Relaxed structures from a DFT study of the (21-32) twin boundary in AlB2-type TiB2

They can include metastable forms and reference structures, such as a clean host or a free molecule. Learned potentials proposed many of the starting structures, and made any amorphous part.

One form of the boundary (60 B and 30 Ti atoms), relaxed in r2SCAN:
90
Lattice="4.4195 0 0 0.279 6.8485 0 0 0 25.8327" pbc="T T T"
Ti 3.71 6.162 0.231
B 0.187 1.363 0.52
B 1.497 6.835 0.806
Ti 2.399 2.039 1.09
B 3.57 4.074 1.355
B 0.192 2.694 1.645
Ti 1.358 4.74 1.927
B 2.537 6.797 2.207
B 3.564 5.42 2.466
Ti 0.05 0.618 2.795
B 1.209 2.646 3.068
B 2.241 1.274 3.349
Ti 3.424 3.277 3.585
B 4.609 5.381 3.844
B 1.175 3.964 4.2
Ti 2.385 6.019 4.425
B 3.264 1.251 4.743
B 4.625 6.689 5.026
Ti 4.194 4.565 5.826
B 3.028 2.559 5.867
B 1.958 3.936 5.886
Ti 0.739 1.828 6.189
B 4.121 6.617 6.68
B 2.892 1.182 6.947
Ti 1.985 5.982 7.302
B 0.897 3.936 7.553
B 4.248 5.32 7.868
Ti 3.08 3.256 8.079
B 1.857 1.23 8.343
B 0.852 2.596 8.63
Ti 4.078 0.563 8.912
B 3.202 5.36 9.241
B 2.162 6.741 9.489
Ti 0.997 4.69 9.789
B 4.239 2.643 10.057
B 3.2 4.019 10.344
Ti 2.022 1.984 10.61
B 1.124 6.782 10.897
B 4.234 1.309 11.18
Ti 3.337 6.113 11.47
B 2.167 4.065 11.752
B 1.128 5.445 12.029
Ti 4.373 3.397 12.308
B 3.198 1.35 12.59
B 2.162 2.729 12.865
Ti 0.988 0.687 13.147
B 4.511 5.486 13.437
B 3.201 0.013 13.723
Ti 2.3 4.81 14.006
B 1.129 2.774 14.271
B 4.507 4.154 14.561
Ti 3.341 2.109 14.843
B 2.162 0.051 15.124
B 1.134 1.429 15.382
Ti 4.648 6.231 15.711
B 3.49 4.203 15.984
B 2.457 5.574 16.266
Ti 1.274 3.571 16.501
B 0.089 1.468 16.761
B 3.523 2.884 17.116
Ti 2.313 0.829 17.341
B 1.435 5.598 17.659
B 0.073 0.159 17.942
Ti 0.504 2.284 18.743
B 2.74 2.913 18.803
B 1.671 4.289 18.783
Ti 3.96 5.021 19.106
B 0.577 0.232 19.596
B 1.807 5.666 19.863
Ti 2.714 0.866 20.219
B 3.801 2.913 20.47
B 0.451 1.528 20.785
Ti 1.618 3.593 20.996
B 2.841 5.619 21.259
B 3.847 4.253 21.547
Ti 0.621 6.285 21.828
B 1.496 1.488 22.158
B 2.537 0.107 22.405
Ti 3.701 2.159 22.705
B 0.459 4.205 22.973
B 1.499 2.83 23.261
Ti 2.676 4.865 23.526
B 3.574 0.066 23.813
B 0.464 5.54 24.096
Ti 1.361 0.736 24.386
B 2.532 2.783 24.668
B 3.571 1.404 24.945
Ti 0.325 3.451 25.225
B 1.501 5.499 25.506
B 2.537 4.119 25.781

One form of the boundary (60 B and 30 Ti atoms), relaxed in r2SCAN:
90
Lattice="4.4195 0 0 0.279 6.8485 0 0 0 25.8326" pbc="T T T"
B 2.166 4.065 0.017
Ti 3.336 6.113 0.299
B 4.233 1.309 0.589
B 1.124 6.782 0.872
Ti 2.022 1.984 1.159
B 3.199 4.019 1.425
B 4.239 2.643 1.712
Ti 0.997 4.689 1.98
B 2.161 6.741 2.281
B 3.201 5.36 2.528
Ti 4.077 0.563 2.857
B 0.851 2.596 3.139
B 1.857 1.23 3.426
Ti 3.08 3.255 3.69
B 4.247 5.32 3.901
B 0.897 3.936 4.216
Ti 1.984 5.982 4.467
B 2.891 1.182 4.822
B 4.121 6.617 5.09
Ti 0.738 1.828 5.579
B 3.027 2.559 5.903
B 1.958 3.936 5.883
Ti 4.194 4.565 5.943
B 4.625 6.689 6.743
B 3.264 1.251 7.026
Ti 2.385 6.019 7.344
B 1.176 3.964 7.569
B 4.609 5.381 7.925
Ti 3.424 3.277 8.184
B 2.241 1.274 8.42
B 1.209 2.646 8.701
Ti 0.05 0.618 8.975
B 3.564 5.42 9.303
B 2.537 6.797 9.562
Ti 1.358 4.74 9.842
B 0.192 2.694 10.125
B 3.57 4.074 10.414
Ti 2.399 2.039 10.68
B 1.498 6.835 10.963
B 0.188 1.363 11.249
Ti 3.711 6.162 11.539
B 2.537 4.119 11.821
B 1.501 5.499 12.096
Ti 0.326 3.452 12.377
B 3.571 1.404 12.657
B 2.532 2.783 12.934
Ti 1.362 0.736 13.215
B 0.465 5.54 13.506
B 3.575 0.066 13.789
Ti 2.677 4.865 14.076
B 1.499 2.83 14.341
B 0.46 4.206 14.629
Ti 3.702 2.159 14.897
B 2.538 0.107 15.197
B 1.497 1.488 15.444
Ti 0.621 6.286 15.774
B 3.847 4.253 16.055
B 2.842 5.619 16.343
Ti 1.619 3.593 16.606
B 0.451 1.528 16.817
B 3.802 2.913 17.132
Ti 2.714 0.866 17.383
B 1.807 5.667 17.739
B 0.578 0.232 18.006
Ti 3.96 5.021 18.496
B 2.74 2.913 18.799
B 1.671 4.289 18.819
Ti 0.504 2.284 18.859
B 0.073 0.159 19.66
B 1.434 5.597 19.942
Ti 2.313 0.829 20.261
B 3.523 2.884 20.485
B 0.089 1.468 20.841
Ti 1.274 3.571 21.101
B 2.457 5.574 21.336
B 3.489 4.203 21.618
Ti 4.648 6.231 21.891
B 1.134 1.429 22.219
B 2.161 0.051 22.478
Ti 3.34 2.109 22.759
B 4.506 4.154 23.041
B 1.128 2.774 23.33
Ti 2.299 4.809 23.596
B 3.201 0.013 23.879
B 4.511 5.486 24.165
Ti 0.988 0.687 24.455
B 2.161 2.729 24.737
B 3.197 1.35 25.012
Ti 4.373 3.397 25.293
B 1.127 5.445 25.573

One form of the boundary (60 B and 30 Ti atoms), relaxed in r2SCAN:
90
Lattice="4.4195 0 0 0.279 6.8485 0 0 0 25.8394" pbc="T T T"
B 3.918 4.392 0.233
Ti 0.674 6.432 0.513
B 1.571 1.64 0.775
B 2.598 0.257 1.052
Ti 3.782 2.306 1.347
B 0.536 4.347 1.647
B 1.577 2.985 1.906
Ti 2.75 5.039 2.221
B 3.646 0.215 2.438
B 0.537 5.684 2.756
Ti 1.435 0.884 3.004
B 2.66 2.957 3.263
B 3.649 1.555 3.517
Ti 0.478 3.453 3.944
B 1.558 5.664 4.176
B 2.6 2.153 4.733
Ti 3.769 6.505 4.654
B 0.625 4.996 5.495
B 1.597 6.439 5.691
Ti 2.746 4.302 5.834
B 1.598 2.283 6.104
B 0.534 3.595 6.397
Ti 3.778 1.633 6.702
B 2.867 6.394 6.919
B 1.516 0.89 7.157
Ti 0.625 5.711 7.57
B 3.892 3.66 7.801
B 2.855 5.049 8.076
Ti 1.686 3.003 8.359
B 0.504 0.951 8.628
B 3.887 2.325 8.921
Ti 2.702 0.286 9.185
B 1.82 5.085 9.497
B 0.783 6.469 9.772
Ti 4.027 4.419 10.043
B 2.854 2.371 10.332
B 1.818 3.748 10.616
Ti 0.645 1.702 10.892
B 4.164 6.51 11.172
B 2.85 1.038 11.452
Ti 1.957 5.842 11.728
B 0.781 3.791 12.02
B 4.164 5.172 12.294
Ti 2.99 3.121 12.583
B 1.819 1.082 12.863
B 0.78 2.456 13.153
Ti 4.025 0.417 13.432
B 3.128 5.208 13.695
B 2.101 6.592 13.972
Ti 0.917 4.543 14.266
B 4.163 2.501 14.567
B 3.122 3.864 14.826
Ti 1.949 1.809 15.141
B 1.053 6.634 15.358
B 4.161 1.164 15.676
Ti 3.263 5.965 15.923
B 2.039 3.892 16.183
B 1.049 5.293 16.437
Ti 4.221 3.396 16.864
B 3.141 1.185 17.095
Ti 0.929 0.343 17.574
B 2.098 4.695 17.652
B 4.074 1.853 18.415
B 3.101 0.41 18.611
Ti 1.953 2.546 18.754
B 3.101 4.566 19.024
B 4.165 3.253 19.316
Ti 0.92 5.216 19.622
B 1.831 0.454 19.839
B 3.183 5.958 20.076
Ti 4.073 1.137 20.489
B 0.806 3.188 20.72
B 1.843 1.799 20.996
Ti 3.013 3.846 21.279
B 4.194 5.898 21.548
B 0.811 4.524 21.841
Ti 1.996 6.562 22.104
B 2.878 1.763 22.417
B 3.915 0.379 22.692
Ti 0.671 2.43 22.963
B 1.844 4.478 23.252
B 2.88 3.1 23.536
Ti 4.054 5.146 23.812
B 0.534 0.339 24.091
B 1.848 5.811 24.372
Ti 2.741 1.006 24.647
B 3.917 3.057 24.94
B 0.535 1.676 25.214
Ti 1.708 3.727 25.502
B 2.879 5.767 25.783

One form of the boundary (120 B and 60 Ti atoms), relaxed in r2SCAN:
180
Lattice="4.6985 6.8485 0 -4.1405 6.8485 0 0 0 25.8243" pbc="T T T"
Ti -2.509 7.104 0.21
Ti 1.915 7.107 0.205
B -1.333 9.146 0.474
B 3.084 9.147 0.495
B -0.297 7.77 0.773
B 4.119 7.768 0.779
Ti 0.595 2.958 1.047
Ti 0.88 9.819 1.057
B -2.642 5.014 1.33
B 1.777 5.026 1.296
B -1.615 3.632 1.627
B -1.334 10.486 1.578
Ti -0.429 5.675 1.895
Ti -0.161 12.54 1.898
B 0.458 0.867 2.182
B 0.74 7.737 2.176
B 1.771 6.368 2.445
B -2.634 6.356 2.46
Ti -1.467 8.417 2.744
Ti 2.945 8.406 2.782
B -0.578 3.578 3.022
B -0.295 10.464 2.973
B 0.448 2.174 3.327
B 0.728 9.077 3.29
Ti 1.633 4.248 3.482
Ti 1.916 11.115 3.601
B -1.538 6.332 3.809
B 2.831 6.351 3.833
B -0.324 11.82 4.091
B -0.522 4.909 4.189
Ti -3.723 6.877 4.507
Ti 0.646 6.902 4.458
B -2.607 8.97 4.627
B 1.715 9.061 4.723
B 2.524 5.422 5.247
Ti -0.487 9.93 5.176
Ti -0.617 2.91 5.272
B -1.76 5.622 5.27
B 0.815 4.708 5.454
B 1.466 3.024 6.042
B 0.724 8.433 6.026
B 1.727 9.886 6.211
Ti -1.592 7.769 6.341
Ti 2.772 7.669 6.371
B -2.758 5.783 6.615
B 1.597 5.706 6.687
B -3.87 7.079 6.875
B 0.605 7.097 6.988
Ti -0.288 11.932 7.237
Ti -0.554 5.094 7.255
B -1.716 2.978 7.439
B -1.54 9.879 7.409
B 1.889 11.19 7.666
B 1.66 4.415 7.872
Ti 0.441 2.332 8.068
Ti 0.701 9.175 8.09
B -0.468 7.14 8.346
B 3.973 7.13 8.312
B -1.5 8.526 8.595
B 2.941 8.51 8.612
Ti -2.672 6.479 8.864
Ti 1.757 6.473 8.916
B 0.862 11.259 9.148
B 0.574 4.421 9.192
B -0.464 5.8 9.469
B 3.973 5.793 9.454
Ti -1.643 3.747 9.724
Ti -1.354 10.601 9.739
B -2.531 8.556 10.014
B 1.897 8.551 10.027
B 0.572 3.083 10.305
B 0.867 9.937 10.307
Ti -0.597 1.036 10.574
Ti -0.317 7.89 10.584
B -1.497 5.839 10.865
B 2.932 5.838 10.864
B -2.528 7.22 11.144
B 1.897 7.22 11.159
Ti 0.718 5.174 11.435
Ti 1.001 12.021 11.424
B -0.462 3.126 11.707
B -0.178 9.98 11.703
B -1.495 4.505 11.993
B 2.93 4.508 11.992
Ti -2.39 9.308 12.261
Ti 2.033 9.311 12.268
B -3.565 7.261 12.55
B 0.855 7.262 12.555
B -0.46 1.792 12.837
B -0.176 8.641 12.825
Ti -1.357 6.59 13.118
Ti 3.067 6.593 13.123
B -2.526 4.55 13.408
B 1.891 4.551 13.387
B -3.561 5.929 13.691
B 0.855 5.927 13.685
Ti -0.322 3.878 13.969
Ti -0.037 10.739 13.959
B -1.219 8.671 14.208
B 3.2 8.683 14.242
B 1.892 3.211 14.49
B 2.173 10.065 14.539
Ti 0.719 1.157 14.81
Ti 0.987 8.022 14.807
B -0.182 5.96 15.088
B 0.099 12.83 15.095
B -1.213 7.329 15.357
B 3.192 7.341 15.372
Ti -2.387 5.291 15.694
Ti 2.025 5.28 15.657
B 0.853 3.233 15.886
B 1.136 10.119 15.935
B -0.17 4.619 16.202
B 0.11 11.523 16.239
Ti -1.075 9.449 16.394
Ti -1.358 2.582 16.513
B -2.273 7.346 16.745
B 2.096 7.365 16.721
B 0.881 1.877 17.003
B 1.08 8.788 17.101
Ti -0.088 6.795 17.37
Ti 4.281 6.82 17.419
B 3.165 4.727 17.539
B -1.157 4.636 17.635
Ti 1.045 3.767 18.088
B 2.318 8.075 18.182
B -1.966 8.275 18.159
Ti 1.175 10.787 18.185
B -0.257 8.989 18.366
B -0.166 5.264 18.939
B -0.908 10.673 18.954
B -1.169 3.811 19.123
Ti 2.15 5.928 19.253
Ti -2.214 6.028 19.284
B 3.316 7.914 19.527
B -1.039 7.991 19.599
B 4.428 6.618 19.788
B -0.047 6.6 19.9
Ti 0.846 1.765 20.149
Ti 1.112 8.603 20.167
B 2.098 3.818 20.321
B 2.274 10.719 20.352
B -1.331 2.507 20.578
B -1.102 9.282 20.784
Ti -0.143 4.522 21.003
Ti 0.117 11.365 20.98
B -3.415 6.567 21.224
B 1.026 6.557 21.258
B -2.383 5.187 21.524
B 2.058 5.171 21.507
Ti -1.199 7.224 21.828
Ti 3.23 7.218 21.776
B -0.304 2.438 22.06
B -0.016 9.276 22.104
B -3.415 7.904 22.366
B 1.022 7.897 22.381
Ti 2.201 9.95 22.636
Ti 1.912 3.096 22.651
B -1.339 5.146 22.939
B 3.089 5.141 22.926
B -0.309 3.76 23.219
B -0.014 10.614 23.218
Ti 0.875 5.807 23.496
Ti 1.155 12.661 23.487
B -2.374 7.859 23.776
B 2.055 7.858 23.777
B -1.339 6.477 24.071
B 3.086 6.477 24.056
Ti -0.443 1.676 24.336
Ti -0.16 8.523 24.347
B 0.736 3.717 24.615
B 1.02 10.571 24.619
B -2.372 9.189 24.904
B 2.053 9.192 24.905
Ti -1.475 4.386 25.18
Ti 2.948 4.389 25.173
B -0.297 6.435 25.467
B 4.123 6.436 25.463
B 0.734 5.056 25.737
B 1.018 11.905 25.75

One form of the boundary (120 B and 60 Ti atoms), relaxed in r2SCAN:
180
Lattice="8.8389 0 0 0.279 6.8485 0 0 0 25.9142" pbc="T T T"
B 0.511 4.703 0.012
B 4.922 4.704 0.005
B 1.544 3.327 0.297
B 5.957 3.33 0.302
Ti 2.718 5.375 0.574
Ti 7.136 5.379 0.583
B 3.611 0.57 0.849
B 8.035 0.569 0.854
B 0.511 6.037 1.142
B 4.918 6.035 1.137
Ti 1.41 1.234 1.407
Ti 5.815 1.237 1.42
B 2.578 3.28 1.709
B 6.999 3.286 1.699
B 3.61 1.903 1.987
B 8.034 1.911 1.97
Ti 4.787 3.937 2.27
Ti 0.371 3.955 2.271
B 5.954 5.994 2.537
B 1.539 5.987 2.563
B 2.573 4.611 2.85
B 6.994 4.618 2.828
Ti 3.746 6.654 3.112
Ti 8.149 6.66 3.106
B 0.26 1.888 3.341
B 4.652 1.859 3.401
B 1.276 0.483 3.667
B 5.657 0.481 3.668
Ti 6.872 2.542 3.926
Ti 2.472 2.517 3.959
B 3.654 4.585 4.182
B 8.062 4.612 4.209
B 0.278 3.206 4.539
B 4.681 3.166 4.59
Ti 5.838 5.264 4.748
Ti 1.384 5.265 4.873
B 2.261 0.491 5.119
B 6.646 0.489 5.11
Ti 8.794 1.113 5.368
B 3.556 5.889 5.402
B 7.933 5.946 5.351
Ti 4.45 0.979 5.591
B 8.36 3.204 6.135
B 3.877 3.153 6.165
B 7.434 4.65 6.43
B 2.971 4.651 6.548
B 4.618 5.489 6.723
Ti 1.787 2.604 6.827
Ti 6.217 2.675 6.762
B 0.58 0.611 7.311
B 3.938 2.019 7.444
B 8.409 1.967 7.394
Ti 7.514 6.734 7.53
B 6.204 4.758 7.725
Ti 2.985 6.775 7.654
B 1.834 4.728 7.869
B 0.826 6.086 8.24
B 5.202 6.122 8.175
Ti 8.473 4.074 8.428
Ti 4.037 4.056 8.481
B 7.289 2.012 8.723
B 2.894 2.023 8.795
B 1.844 3.402 9.038
B 6.256 3.408 8.976
Ti 5.093 1.356 9.287
Ti 0.682 1.355 9.372
B 8.608 6.141 9.602
B 4.196 6.157 9.6
B 2.883 0.681 9.899
B 7.303 0.678 9.863
Ti 6.392 5.486 10.111
Ti 1.983 5.487 10.177
B 0.801 3.447 10.435
B 5.232 3.44 10.414
B 4.197 4.814 10.731
B 8.608 4.817 10.724
Ti 3.022 2.774 11.011
Ti 7.432 2.769 10.987
B 1.85 0.724 11.304
B 6.263 0.721 11.266
B 0.807 2.107 11.573
B 5.231 2.103 11.551
Ti 4.057 0.054 11.836
Ti 8.469 0.056 11.853
B 3.159 4.857 12.132
B 7.569 4.855 12.119
B 2.126 6.237 12.417
B 6.539 6.235 12.395
Ti 0.944 4.191 12.69
Ti 5.37 4.187 12.682
B 4.195 2.145 12.963
B 8.607 2.146 12.969
B 3.161 3.519 13.259
B 7.574 3.522 13.254
Ti 1.982 1.469 13.54
Ti 6.4 1.473 13.531
B 1.083 6.279 13.811
B 5.507 6.278 13.806
B 4.2 0.813 14.095
B 8.607 0.811 14.099
Ti 3.303 5.611 14.377
Ti 7.708 5.615 14.364
B 2.119 3.563 14.656
B 6.54 3.568 14.666
B 1.084 4.937 14.927
B 5.508 4.946 14.944
Ti 4.331 2.912 15.227
Ti 8.747 2.893 15.229
B 3.164 0.855 15.495
B 7.579 0.861 15.52
B 2.124 2.231 15.785
B 6.545 2.238 15.807
Ti 0.968 0.189 16.063
Ti 5.372 0.194 16.069
B 8.858 4.961 16.298
B 4.466 4.989 16.358
B 3.46 6.367 16.625
B 7.842 6.366 16.624
Ti 2.246 4.307 16.883
Ti 6.646 4.332 16.916
B 5.464 2.264 17.139
B 1.056 2.237 17.166
B 8.839 3.642 17.496
B 4.437 3.682 17.547
Ti 3.28 1.584 17.705
Ti 7.734 1.583 17.83
B 2.471 6.36 18.067
B 6.857 6.357 18.076
B 1.185 0.903 18.308
Ti 0.324 5.736 18.325
B 5.562 0.96 18.36
Ti 4.668 5.869 18.548
B 0.758 3.644 19.092
B 5.241 3.696 19.122
B 1.684 2.198 19.387
B 6.147 2.198 19.506
B 4.5 1.359 19.68
Ti 2.901 4.174 19.719
Ti 7.331 4.244 19.784
B 8.538 6.237 20.268
B 5.18 4.829 20.401
B 0.709 4.881 20.351
Ti 1.604 0.114 20.487
Ti 6.133 0.073 20.611
B 2.914 2.091 20.682
B 7.284 2.121 20.826
B 3.916 0.727 21.132
B 8.292 0.762 21.197
Ti 0.645 2.775 21.385
Ti 5.081 2.792 21.439
B 1.829 4.837 21.68
B 6.224 4.825 21.752
B 2.862 3.44 21.933
B 7.274 3.447 21.995
Ti 4.025 5.492 22.244
Ti 8.435 5.494 22.329
B 0.51 0.708 22.559
B 4.922 0.692 22.557
B 1.815 6.171 22.82
B 6.235 6.168 22.856
Ti 2.726 1.362 23.068
Ti 7.135 1.362 23.134
B 3.886 3.409 23.371
B 8.316 3.401 23.392
B 0.51 2.032 23.681
B 4.921 2.034 23.688
Ti 1.686 4.08 23.944
Ti 6.096 4.075 23.968
B 2.855 6.128 24.223
B 7.268 6.124 24.262
B 3.886 4.746 24.509
B 8.311 4.741 24.53
Ti 0.649 6.792 24.81
Ti 5.061 6.794 24.793
B 1.549 1.993 25.076
B 5.959 1.991 25.089
B 2.579 0.614 25.352
B 6.991 0.612 25.374
Ti 3.748 2.661 25.64
Ti 8.174 2.658 25.647

The cleaved cell (60 B and 30 Ti atoms), relaxed in r2SCAN:
90
Lattice="4.4195 0 0 0.279 6.8485 0 0 0 38.8326" pbc="T T F"
B 4.497 6.725 6.914
B 3.291 1.083 7.158
Ti 2.36 6.007 7.385
B 1.293 4.016 7.691
B 4.604 5.293 7.763
Ti 3.405 3.316 8.184
B 2.224 1.287 8.404
B 1.214 2.674 8.701
Ti 0.046 0.603 9.041
B 3.56 5.396 9.284
B 2.527 6.781 9.572
Ti 1.346 4.752 9.891
B 0.177 2.697 10.124
B 3.557 4.069 10.413
Ti 2.392 2.026 10.69
B 1.498 6.834 10.99
B 0.182 1.364 11.262
Ti 3.702 6.158 11.568
B 2.531 4.115 11.836
B 1.497 5.494 12.113
Ti 0.318 3.448 12.393
B 3.566 1.403 12.671
B 2.526 2.782 12.952
Ti 1.362 0.736 13.23
B 0.462 5.537 13.524
B 3.572 0.065 13.802
Ti 2.676 4.863 14.094
B 1.495 2.828 14.359
B 0.457 4.205 14.645
Ti 3.7 2.16 14.911
B 2.535 0.105 15.214
B 1.495 1.488 15.461
Ti 0.619 6.284 15.79
B 3.845 4.252 16.071
B 2.84 5.619 16.36
Ti 1.617 3.594 16.621
B 0.449 1.528 16.831
B 3.8 2.913 17.147
Ti 2.714 0.865 17.398
B 1.806 5.667 17.756
B 0.577 0.233 18.02
Ti 3.959 5.019 18.513
B 2.738 2.912 18.816
B 1.669 4.289 18.834
Ti 0.503 2.285 18.872
B 0.076 0.162 19.673
B 1.439 5.601 19.954
Ti 2.316 0.833 20.271
B 3.525 2.887 20.5
B 0.092 1.47 20.855
Ti 1.278 3.575 21.111
B 2.46 5.579 21.348
B 3.493 4.208 21.629
Ti 4.653 6.236 21.904
B 1.138 1.433 22.231
B 2.165 0.056 22.489
Ti 3.343 2.115 22.769
B 4.511 4.161 23.052
B 1.133 2.78 23.342
Ti 2.304 4.816 23.607
B 3.205 0.019 23.89
B 4.515 5.492 24.178
Ti 0.994 0.695 24.463
B 2.167 2.737 24.749
B 3.204 1.355 25.021
Ti 4.378 3.406 25.302
B 1.133 5.453 25.585
B 2.17 4.073 25.866
Ti 3.346 6.124 26.149
B 4.239 1.315 26.43
B 1.132 6.788 26.717
Ti 2.029 1.986 26.993
B 3.205 4.033 27.268
B 4.244 2.652 27.546
Ti 0.994 4.702 27.828
B 2.165 6.749 28.135
B 3.203 5.37 28.396
Ti 4.096 0.564 28.698
B 0.857 2.605 28.961
B 1.893 1.231 29.279
Ti 3.076 3.29 29.488
B 4.247 5.336 29.8
B 0.872 3.953 30.081
Ti 2.033 5.983 30.378
B 2.933 1.182 30.759
B 4.25 6.647 30.941
Ti 0.699 1.906 31.175
B 1.93 3.912 31.489
B 2.991 2.614 31.703
Ti 4.112 4.551 31.919
